Relaxed structures: C2/c CaGa4O7(100) on P-4m2 AlInAs2(001) [zincblende (100)]

2 cells of CaGa4O7(100) on 6 of AlInAs2(001), with [001] along [110]; the film is strained by +4.2% and −3.7% in the plane and +0.3% along its normal. The learned potential PET-MAD placed the film on the substrate, for up to three pairs of terminations. DFT then relaxed up to 6 Å on each side of the interface, with the rest of the substrate held and the rest of the film rigid, and the same atoms of each slab alone.

The interface (24 Al, 48 As, 12 Ca, 48 Ga, 24 In and 84 O atoms), relaxed in r2SCAN+rVV10:
240
Lattice="4.1398 4.1398 0 -12.4194 12.4194 0 0 0 53.76" pbc="T T F"
In -0.003 0.006 6.593
In -4.143 4.146 6.593
In -8.283 8.286 6.593
As 0 2.473 6.793
As 0.002 5.818 6.793
As -4.14 6.612 6.793
As -4.138 9.958 6.793
As -8.28 10.752 6.793
As -8.277 14.098 6.793
Al -2.069 6.206 8.22
Al 2.068 6.207 8.222
Al -6.209 10.346 8.22
Al -2.072 10.347 8.222
Al -10.349 14.486 8.22
Al -6.212 14.487 8.222
As -2.086 4.137 9.595
As 2.087 4.136 9.594
As -6.225 8.277 9.595
As -2.053 8.275 9.594
As -10.365 12.417 9.595
As -6.192 12.415 9.594
In 0 0 11.192
In -4.14 4.14 11.192
In 0 4.14 11.192
In -8.28 8.28 11.192
In -4.14 8.28 11.192
In -8.28 12.419 11.192
As 0 2.07 12.793
As -4.14 6.21 12.793
As 0 6.21 12.793
As -8.28 10.35 12.793
As -4.14 10.35 12.793
As -8.28 14.489 12.793
Al -2.07 2.07 14.141
Al 2.07 2.07 14.141
Al -6.21 6.21 14.141
Al -2.07 6.21 14.141
Al -10.35 10.35 14.141
Al -6.21 10.35 14.141
As -2.07 4.14 15.489
As 2.07 4.14 15.489
As -6.21 8.28 15.489
As -2.07 8.28 15.489
As -10.35 12.419 15.489
As -6.21 12.419 15.489
In 0 0 17.09
In -4.14 4.14 17.09
In 0 4.14 17.09
In -8.28 8.28 17.09
In -4.14 8.28 17.09
In -8.28 12.419 17.09
As 0 2.07 18.691
As -4.14 6.21 18.691
As 0 6.21 18.691
As -8.28 10.35 18.691
As -4.14 10.35 18.691
As -8.28 14.489 18.691
Al -2.07 2.07 20.039
Al 2.07 2.07 20.039
Al -6.21 6.21 20.039
Al -2.07 6.21 20.039
Al -10.35 10.35 20.039
Al -6.21 10.35 20.039
As -2.07 4.14 21.387
As 2.07 4.14 21.387
As -6.21 8.28 21.387
As -2.07 8.28 21.387
As -10.35 12.419 21.387
As -6.21 12.419 21.387
In 0 0 22.988
In -4.14 4.14 22.988
In 0 4.14 22.988
In -8.28 8.28 22.988
In -4.14 8.28 22.988
In -8.28 12.419 22.988
As -8.248 10.356 24.547
As -8.234 14.48 24.543
As 0.037 2.107 24.619
As -4.2 6.23 24.625
As -0.003 6.175 24.628
As -4.202 10.341 24.566
Al -10.294 10.327 25.912
Al -10.22 14.282 25.949
Al -2.042 2.059 25.993
Al -2.127 6.303 25.978
Al -2.205 10.303 25.955
Al -6.237 10.474 25.968
In 0.089 4.05 27.048
As -1.716 8.328 27.295
As -10.628 12.315 27.269
As -5.837 12.461 27.337
As 2.59 4.116 27.376
As -6.544 8.404 27.437
As -2.391 4.076 27.488
In -4.104 8.034 28.15
In -8.204 12.512 28.266
Ga -7.398 9.385 29.671
O -9.358 13.39 29.847
Ga -1.445 3.524 29.919
Ga 1.928 4.331 29.861
O -3.441 7.324 29.983
O -8.01 11.093 30.006
O -0.229 8.315 30.114
O -6.605 14.401 30.121
O 0.4 3.324 30.21
Ga -4.281 10.551 30.435
O 1.879 6.104 30.45
O -5.7 9.486 30.525
Ga -1.965 8.332 30.638
O -2.588 10.082 30.57
Ga -9.751 11.706 30.613
O -4.269 12.333 30.682
O 3.396 3.838 30.806
O -1.73 5.088 30.781
Ga -3.477 5.617 30.794
Ga -8.307 14.6 30.783
Ca 0.222 1.505 31.984
Ca -0.029 6.147 31.994
Ca -6.276 12.47 32.003
Ca -5.909 7.7 32.141
O -10.561 12.28 32.167
O -4.365 6.116 32.317
O -1.777 7.579 32.292
O -8.02 13.744 32.375
O 1.772 2.512 33.544
O -0.312 4.296 33.541
O -4.365 8.798 33.491
O -9.471 9.783 33.496
O -6.523 10.543 33.53
O -3.283 3.509 33.564
O 2.597 5.506 33.561
O -3.613 11.742 33.587
Ga -2.806 7.903 33.73
Ga -10.362 11.341 33.717
Ga -4.122 5.08 33.784
Ga -9.054 14.138 33.793
Ga -1.61 3.137 34.171
Ga 1.433 4.194 34.175
Ga -7.831 9.386 34.171
Ga -4.777 10.43 34.19
O -1.632 9.091 34.633
O -7.839 15.325 34.626
O -2.993 6.309 34.661
O -9.229 12.507 34.661
O -1.464 3.065 36.056
O 1.349 4.383 36.064
O -7.674 9.275 36.056
O -4.861 10.593 36.064
Ga -2.689 6.273 36.474
Ga -1.641 9.375 36.465
Ga -8.899 12.483 36.474
Ga -7.851 15.585 36.465
Ga -0.297 4.243 36.958
Ga 2.534 5.56 36.952
O -2.772 8.038 37.05
Ga -6.507 10.453 36.958
Ga -3.676 11.769 36.952
O -8.981 14.247 37.05
O 0.036 0.697 37.065
O -4.021 5.132 37.052
O -1.019 5.885 37.08
O -6.174 6.907 37.065
O -10.231 11.342 37.052
O -7.228 12.094 37.08
Ca 1.624 1.711 38.503
O -0.006 3.314 38.504
O 1.629 5.863 38.508
Ca 0 7.469 38.511
Ca -4.586 7.92 38.503
O -6.215 9.524 38.504
O -4.581 12.072 38.508
Ca -6.21 13.679 38.511
O 2.644 3.293 39.932
O -2.55 4.341 39.946
O -3.566 9.502 39.932
O -8.759 10.551 39.946
O -4.704 6.115 39.959
O -1.812 7.349 39.964
O -10.913 12.325 39.959
O -8.021 13.559 39.964
Ga -0.91 3.616 40.06
Ga 1.92 4.934 40.053
Ga -7.12 9.826 40.06
Ga -4.29 11.144 40.053
Ga -2.945 6.012 40.546
Ga -1.896 9.114 40.54
Ga -9.154 12.222 40.546
Ga -8.105 15.324 40.54
O 0.275 4.794 40.949
O -5.934 11.004 40.949
O -1.052 1.973 40.957
O -7.262 8.182 40.957
O -2.996 6.248 42.41
O -1.669 9.07 42.403
O -9.206 12.458 42.41
O -7.878 15.28 42.403
Ga -0.893 1.899 42.826
Ga 0.189 4.96 42.819
Ga -7.103 8.109 42.826
Ga -6.02 11.17 42.819
Ga -4.617 6.131 43.337
Ga -1.792 7.447 43.333
Ga -10.827 12.341 43.337
Ga -8.002 13.657 43.333
O -0.993 3.667 43.422
O 1.953 4.86 43.43
O -7.203 9.877 43.422
O -4.257 11.069 43.43
O 0.751 1.516 43.478
O -0.196 6.607 43.465
O -5.458 7.726 43.478
O -6.405 12.816 43.465
O -4.544 5.036 44.765
O -2.885 7.523 44.761
O -10.754 11.245 44.765
O -9.095 13.733 44.761
Ca 1.922 2.98 44.857
Ca -2.872 3.637 44.851
Ca -4.288 9.19 44.857
Ca -9.082 9.847 44.851
O 3.465 4.022 46.315
O -1.833 5.182 46.312
O -2.745 10.232 46.315
O -8.043 11.392 46.312
O 0.053 3.06 46.367
O 1.344 5.908 46.365
O -6.157 9.27 46.367
O -4.866 12.118 46.365
Ga -0.967 1.59 46.523
Ga -0.126 4.889 46.526
Ga -5.133 5.402 46.517
Ga -2.522 6.932 46.514
Ga -7.176 7.8 46.523
Ga -6.336 11.099 46.526
Ga -11.343 11.612 46.517
Ga -8.732 13.141 46.514
O -4.206 6.812 47.154
O -1.117 7.86 47.161
O -10.415 13.022 47.154
O -7.327 14.069 47.161

The strained slab of C2/c CaGa4O7(100) alone (12 Ca, 48 Ga and 84 O atoms), relaxed in r2SCAN+rVV10:
144
Lattice="4.1398 4.1398 0 -12.4194 12.4194 0 0 0 30.72" pbc="T T F"
O -3.475 7.524 6.703
O -0.388 8.575 6.707
O -9.687 13.732 6.702
O -6.6 14.784 6.707
Ga -1.605 3.421 7.397
Ga 1.718 4.237 7.397
Ga -3.604 5.844 7.356
Ga -2.068 8.447 7.358
Ga -7.814 9.63 7.396
Ga -4.491 10.446 7.397
Ga -9.815 12.053 7.356
Ga -8.281 14.656 7.358
O 0.234 3.229 7.491
O 1.527 6.077 7.489
O -5.974 9.438 7.492
O -4.682 12.285 7.489
O 3.435 3.979 7.57
O -1.861 5.138 7.567
O -2.774 10.19 7.571
O -8.072 11.347 7.567
Ca 0.331 1.387 9.02
Ca -0.315 6.175 9.017
Ca -5.878 7.597 9.022
Ca -6.525 12.385 9.015
O -4.213 6.194 9.101
O -1.72 7.836 9.102
O -10.425 12.402 9.101
O -7.931 14.045 9.102
O 1.811 2.56 10.377
O -3.28 3.516 10.369
O -0.337 4.297 10.421
O 2.594 5.504 10.426
O -4.398 8.771 10.377
O -9.49 9.725 10.369
O -6.547 10.507 10.42
O -3.616 11.714 10.426
Ga -4.132 5.103 10.533
Ga -2.81 7.918 10.536
Ga -10.342 11.312 10.534
Ga -9.02 14.128 10.537
Ga -1.641 3.132 11.035
Ga 1.427 4.2 11.041
Ga -7.851 9.342 11.035
Ga -4.783 10.411 11.041
O -2.943 6.298 11.468
O -1.613 9.112 11.462
O -9.153 12.508 11.468
O -7.823 15.322 11.462
O -1.463 3.061 12.895
O 1.35 4.379 12.902
O -7.672 9.271 12.895
O -4.86 10.588 12.902
Ga -2.688 6.269 13.312
Ga -1.64 9.371 13.304
Ga -8.898 12.479 13.312
Ga -7.85 15.581 13.304
Ga -0.296 4.239 13.797
Ga 2.535 5.555 13.79
Ga -6.506 10.448 13.797
Ga -3.675 11.765 13.79
O 0.037 0.693 13.903
O -4.02 5.128 13.891
O -1.018 5.88 13.918
O -6.173 6.903 13.903
O -2.771 8.033 13.888
O -10.23 11.338 13.891
O -7.227 12.09 13.918
O -8.98 14.243 13.888
Ca 1.625 1.706 15.341
O -0.005 3.31 15.342
O 1.63 5.858 15.346
Ca 0.001 7.465 15.349
Ca -4.585 7.916 15.341
O -6.214 9.519 15.342
O -4.579 12.068 15.346
Ca -6.209 13.674 15.349
O 2.645 3.289 16.77
O -2.549 4.337 16.785
O -4.702 6.111 16.798
O -1.81 7.345 16.802
O -3.564 9.498 16.77
O -8.758 10.547 16.785
O -10.912 12.32 16.798
O -8.02 13.554 16.802
Ga -0.909 3.612 16.898
Ga 1.921 4.93 16.892
Ga -7.118 9.822 16.898
Ga -4.288 11.14 16.892
Ga -2.943 6.008 17.385
Ga -1.894 9.11 17.378
Ga -9.153 12.218 17.385
Ga -8.104 15.32 17.378
O -1.051 1.969 17.796
O 0.277 4.79 17.787
O -7.261 8.178 17.796
O -5.933 11 17.787
O -2.995 6.244 19.249
O -1.667 9.066 19.241
O -9.204 12.454 19.249
O -7.877 15.275 19.241
Ga -0.892 1.895 19.665
Ga 0.191 4.956 19.657
Ga -7.102 8.105 19.665
Ga -6.019 11.166 19.657
Ga -4.616 6.127 20.175
Ga -1.791 7.443 20.171
Ga -10.826 12.337 20.175
Ga -8 13.653 20.171
O 0.753 1.512 20.316
O -0.992 3.663 20.26
O 1.954 4.856 20.268
O -0.194 6.603 20.304
O -5.457 7.721 20.316
O -7.202 9.873 20.26
O -4.256 11.065 20.268
O -6.404 12.812 20.304
O -4.543 5.032 21.603
O -2.884 7.519 21.6
O -10.752 11.241 21.603
O -9.093 13.729 21.6
Ca 1.923 2.976 21.695
Ca -2.871 3.633 21.689
Ca -4.287 9.186 21.695
Ca -9.081 9.843 21.689
O -1.832 5.178 23.15
O -8.042 11.388 23.15
O 0.054 3.056 23.206
O 3.466 4.018 23.153
O 1.345 5.904 23.204
O -6.155 9.266 23.206
O -2.744 10.227 23.153
O -4.865 12.114 23.204
Ga -0.966 1.586 23.362
Ga -0.125 4.885 23.364
Ga -5.132 5.398 23.355
Ga -2.521 6.928 23.352
Ga -7.175 7.795 23.362
Ga -6.335 11.094 23.364
Ga -11.342 11.608 23.355
Ga -8.731 13.137 23.352
O -4.204 6.808 23.992
O -1.116 7.856 23.999
O -10.414 13.018 23.992
O -7.325 14.065 23.999

The interface (24 Al, 48 As, 12 Ca, 48 Ga, 24 In and 84 O atoms), relaxed in r2SCAN+rVV10:
240
Lattice="4.1398 4.1398 0 -12.4194 12.4194 0 0 0 56" pbc="T T F"
In -0.003 0.006 7.543
In -4.143 4.146 7.543
In -8.283 8.286 7.543
As 0 2.473 7.742
As 0.002 5.818 7.743
As -4.14 6.612 7.742
As -4.138 9.958 7.743
As -8.28 10.752 7.742
As -8.277 14.098 7.743
Al -2.069 6.206 9.17
Al 2.068 6.207 9.172
Al -6.209 10.346 9.17
Al -2.072 10.347 9.172
Al -10.349 14.486 9.17
Al -6.212 14.487 9.172
As -2.086 4.137 10.545
As 2.087 4.136 10.544
As -6.225 8.277 10.545
As -2.053 8.275 10.544
As -10.365 12.417 10.545
As -6.192 12.415 10.544
In 0 0 12.142
In -4.14 4.14 12.142
In 0 4.14 12.142
In -8.28 8.28 12.142
In -4.14 8.28 12.142
In -8.28 12.419 12.142
As 0 2.07 13.743
As -4.14 6.21 13.743
As 0 6.21 13.743
As -8.28 10.35 13.743
As -4.14 10.35 13.743
As -8.28 14.489 13.743
Al -2.07 2.07 15.091
Al 2.07 2.07 15.091
Al -6.21 6.21 15.091
Al -2.07 6.21 15.091
Al -10.35 10.35 15.091
Al -6.21 10.35 15.091
As -2.07 4.14 16.439
As 2.07 4.14 16.439
As -6.21 8.28 16.439
As -2.07 8.28 16.439
As -10.35 12.419 16.439
As -6.21 12.419 16.439
In 0 0 18.04
In -4.14 4.14 18.04
In 0 4.14 18.04
In -8.28 8.28 18.04
In -4.14 8.28 18.04
In -8.28 12.419 18.04
As 0 2.07 19.641
As -4.14 6.21 19.641
As 0 6.21 19.641
As -8.28 10.35 19.641
As -4.14 10.35 19.641
As -8.28 14.489 19.641
Al -2.07 2.07 20.989
Al 2.07 2.07 20.989
Al -6.21 6.21 20.989
Al -2.07 6.21 20.989
Al -10.35 10.35 20.989
Al -6.21 10.35 20.989
As -2.07 4.14 22.337
As 2.07 4.14 22.337
As -6.21 8.28 22.337
As -2.07 8.28 22.337
As -10.35 12.419 22.337
As -6.21 12.419 22.337
In 0 0 23.938
In -4.14 4.14 23.938
In 0 4.14 23.938
In -8.28 8.28 23.938
In -4.14 8.28 23.938
In -8.28 12.419 23.938
As 0.004 2.113 25.526
As -4.114 6.201 25.521
As -4.155 10.35 25.517
As -8.27 14.454 25.492
As 0.005 6.205 25.599
As -8.283 10.351 25.583
Al -2.078 10.337 26.821
Al -6.186 10.292 26.912
Al -10.403 10.498 26.906
Al -10.316 14.446 26.867
Al -2.01 2.061 26.957
Al -2.115 6.38 26.953
As 2.446 4.088 28.196
As -6.306 8.206 28.243
As -10.936 12.488 28.221
As -6.572 12.452 28.223
As -1.739 8.386 28.299
In -0.031 4.582 28.389
As -2.546 4.202 28.542
In -3.982 7.69 29.367
In -8.856 11.954 29.541
O -5.646 12.453 29.849
O 0.312 6.008 29.925
Ca -3.95 11.046 30.129
Ca 1.79 4.662 31.027
Ga -2.063 3.858 31.116
O -8.194 13.361 31.146
O -5.969 6.265 31.187
O -2.426 7.246 31.236
O -4.424 8.988 31.214
Ga -0.725 6.63 31.25
Ga -8.097 10.198 31.299
O -8.286 16.439 31.341
O -1.173 2.33 31.436
O 1.802 2.51 31.498
Ga -6.511 12.774 31.473
O -7.491 8.492 31.577
Ga 0.386 1.521 31.942
Ga -2.625 8.926 31.902
Ga -8.845 14.844 31.937
Ga -5.81 7.951 31.953
O 0.469 7.8 32.149
O -0.888 4.975 32.163
O -6.725 11.133 32.317
O -9.707 9.924 32.358
O -5.4 7.777 33.75
O -2.621 9.108 33.739
O 0.612 1.445 33.807
O -8.846 15.039 33.818
Ga -3.594 3.717 34.049
Ga -0.543 4.756 34.016
Ga -9.73 9.969 34.215
Ga -6.639 11.016 34.178
O 1.187 4.326 34.468
Ga 1.843 2.632 34.59
O -1.838 3.602 34.645
Ga -11.886 12.201 34.638
O -3.968 5.367 34.746
Ga -5.578 6.141 34.655
O -0.579 6.513 34.655
Ga -4.251 8.967 34.659
O -4.963 10.598 34.74
O -7.961 9.889 34.778
O -10.196 11.614 34.804
O -6.71 12.764 34.792
O 3.792 4.314 36.172
Ca 2.189 5.944 36.172
Ca -2.403 6.389 36.179
O -4.009 8.019 36.176
O -2.418 10.524 36.172
Ca -4.021 12.154 36.172
Ca -8.612 12.599 36.179
O -10.219 14.229 36.176
O -0.369 2.824 37.6
O -2.523 4.578 37.632
O 0.383 5.826 37.628
O -1.39 7.98 37.615
O -6.579 9.034 37.6
O -8.732 10.788 37.632
O -5.827 12.036 37.628
O -7.6 14.19 37.615
Ga 1.273 2.1 37.722
Ga -4.937 8.31 37.722
Ga -2.115 9.62 37.729
Ga -8.325 15.829 37.729
Ga -0.757 4.494 38.209
Ga 0.281 7.585 38.215
Ga -6.967 10.704 38.209
Ga -5.929 13.795 38.215
O 2.451 3.268 38.626
O -5.077 6.665 38.617
O -3.759 9.477 38.626
O -11.287 12.875 38.617
O -0.801 4.721 40.072
O 0.517 7.534 40.079
O -7.011 10.931 40.072
O -5.693 13.743 40.079
Ga 2.407 3.496 40.489
Ga -4.841 6.614 40.481
Ga -3.803 9.705 40.489
Ga -11.05 12.823 40.481
Ga -2.447 4.579 40.967
Ga 0.376 5.888 40.974
Ga -8.656 10.789 40.967
Ga -5.833 12.097 40.974
O 1.266 2.164 41.068
O 2.018 5.166 41.095
O -3.169 6.221 41.08
O -4.944 8.373 41.068
O -2.038 9.623 41.065
O -4.192 11.376 41.095
O -9.379 12.43 41.08
O -8.248 15.833 41.065
Ca -0.537 2.045 42.526
O -2.144 3.674 42.523
O -0.553 6.179 42.519
Ca -2.156 7.809 42.519
Ca -6.747 8.255 42.526
O -8.353 9.884 42.523
O -6.762 12.389 42.519
Ca -8.366 14.019 42.519
O -4.63 4.795 43.58
O -10.84 11.005 43.58
Ga -3.06 4.075 44.038
O 3.427 4.311 43.993
O -4.018 7.736 43.989
Ga -9.269 10.285 44.038
O -2.783 10.521 43.993
O -10.228 13.946 43.989
Ga -0.268 5.345 44.114
Ga -6.478 11.555 44.114
O 0.436 3.682 44.172
O -5.774 9.892 44.172
Ga -5.112 6.319 44.401
Ga -11.322 12.528 44.401
Ga 2.115 3.23 44.709
Ga -4.094 9.44 44.709
O -1.923 5.219 45.009
O 0.725 6.675 44.982
O -8.133 11.429 45.009
O -5.485 12.884 44.982
O -4.982 6.061 46.219
O -11.192 12.271 46.219
O -1.214 1.576 46.594
O -7.424 7.786 46.594
O 2.323 2.958 46.681
O -3.887 9.168 46.681
Ga 1.257 6.45 46.752
Ga -4.953 12.659 46.752
Ga -1.778 5.394 46.91
Ga -7.987 11.603 46.91
Ga 3.741 4.206 47.143
Ga -2.468 10.416 47.143
O 0.032 5.254 47.319
Ga -4.033 7.287 47.339
O -6.178 11.463 47.319
Ga -10.243 13.497 47.339
O -2.334 3.806 47.628
O -2.334 6.945 47.59
O -8.543 10.015 47.628
O -8.543 13.155 47.59
Ca -0.104 3.1 47.828
Ca -6.314 9.309 47.828
O 0.678 1.01 48.425
O -5.532 7.22 48.425

The strained slab of C2/c CaGa4O7(100) alone (12 Ca, 48 Ga and 84 O atoms), relaxed in r2SCAN+rVV10:
144
Lattice="4.1398 4.1398 0 -12.4194 12.4194 0 0 0 32" pbc="T T F"
O 0.956 6.967 6.924
O -5.253 13.177 6.924
Ca 1.759 4.88 7.476
Ca -4.451 11.09 7.476
O 3.988 4.18 7.716
O -2.222 10.39 7.715
O -2.237 7.256 7.757
O -8.446 13.466 7.757
O 1.611 2.74 8.022
Ga -0.541 6.895 8.015
O -4.599 8.95 8.022
Ga -6.75 13.105 8.015
Ga -2.111 3.768 8.219
Ga -8.32 9.977 8.219
Ga -2.79 8.807 8.44
Ga -9 15.017 8.441
Ga 0.388 1.54 8.598
Ga -5.822 7.75 8.598
O -1.289 2.253 8.742
O -0.701 5.02 8.67
O -7.499 8.462 8.742
O -6.911 11.231 8.67
O -3.737 3.984 9.134
O -9.947 10.194 9.134
O -2.642 8.988 10.337
O -8.852 15.197 10.337
O 0.921 1.322 10.364
O -5.289 7.532 10.364
Ga -0.479 4.752 10.641
Ga -6.689 10.961 10.641
Ga -3.611 3.737 10.956
Ga -9.82 9.946 10.956
Ga 1.916 2.649 11.238
O 1.198 4.306 11.184
Ga -4.294 8.859 11.238
O -5.012 10.516 11.184
O -1.794 3.663 11.341
Ga -5.647 5.994 11.312
O -8.003 9.873 11.341
Ga -11.857 12.204 11.312
O -0.568 6.457 11.351
O -6.778 12.666 11.351
O -4.079 5.266 11.768
O -10.289 11.476 11.768
O 3.78 4.312 12.823
Ca 2.176 5.942 12.822
Ca -2.415 6.387 12.83
O -4.021 8.017 12.827
O -2.43 10.522 12.823
Ca -4.033 12.152 12.822
Ca -8.625 12.597 12.83
O -10.231 14.226 12.827
O -0.381 2.822 14.251
O -2.535 4.576 14.283
O 0.371 5.824 14.279
O -1.403 7.978 14.266
O -6.591 9.032 14.251
O -8.745 10.786 14.283
O -5.839 12.034 14.279
O -7.612 14.187 14.266
Ga 1.26 2.098 14.373
Ga -4.949 8.308 14.373
Ga -2.127 9.618 14.38
Ga -8.337 15.827 14.38
Ga -0.769 4.492 14.859
Ga 0.269 7.583 14.866
Ga -6.979 10.702 14.859
Ga -5.941 13.793 14.866
O 2.439 3.266 15.277
O -5.089 6.663 15.268
O -3.771 9.475 15.277
O -11.299 12.873 15.268
O -0.814 4.719 16.723
O 0.504 7.532 16.73
O -7.023 10.929 16.723
O -5.705 13.741 16.73
Ga 2.394 3.494 17.14
Ga -4.853 6.612 17.132
Ga -3.815 9.703 17.14
Ga -11.063 12.821 17.132
Ga -2.459 4.577 17.618
Ga 0.364 5.886 17.625
Ga -8.669 10.787 17.618
Ga -5.846 12.095 17.625
O 1.253 2.162 17.719
O 2.006 5.164 17.746
O -3.182 6.219 17.731
O -4.956 8.371 17.719
O -2.051 9.621 17.716
O -4.204 11.374 17.746
O -9.391 12.428 17.731
O -8.261 15.831 17.716
Ca -0.55 2.043 19.177
O -2.156 3.672 19.174
O -0.565 6.177 19.17
Ca -2.168 7.807 19.169
Ca -6.759 8.253 19.177
O -8.366 9.882 19.174
O -6.775 12.387 19.17
Ca -8.378 14.017 19.169
O -4.643 4.793 20.231
O -10.852 11.003 20.231
O 3.415 4.309 20.644
O -4.03 7.734 20.64
O -2.795 10.518 20.644
O -10.24 13.944 20.64
Ga -3.072 4.073 20.689
Ga -9.282 10.283 20.689
O 0.424 3.68 20.823
Ga -0.281 5.343 20.765
O -5.786 9.89 20.823
Ga -6.49 11.553 20.765
Ga -5.124 6.316 21.052
Ga -11.334 12.526 21.052
Ga 2.103 3.228 21.36
Ga -4.107 9.437 21.36
O 0.713 6.673 21.633
O -5.497 12.882 21.633
O -1.935 5.217 21.66
O -8.145 11.427 21.66
O -4.995 6.059 22.87
O -11.204 12.269 22.87
O -1.227 1.574 23.244
O -7.436 7.784 23.244
O 2.311 2.956 23.331
O -3.899 9.166 23.331
Ga 1.244 6.448 23.402
Ga -4.965 12.657 23.402
Ga -1.79 5.391 23.561
Ga -8 11.601 23.561
Ga 3.729 4.204 23.794
Ga -2.481 10.414 23.794
O 0.019 5.252 23.97
Ga -4.045 7.285 23.989
O -6.19 11.461 23.97
Ga -10.255 13.495 23.989
O -2.346 6.943 24.241
O -8.556 13.153 24.241
O -2.346 3.804 24.279
O -8.556 10.013 24.279
Ca -0.116 3.098 24.478
Ca -6.326 9.307 24.478
O 0.665 1.008 25.076
O -5.544 7.218 25.076
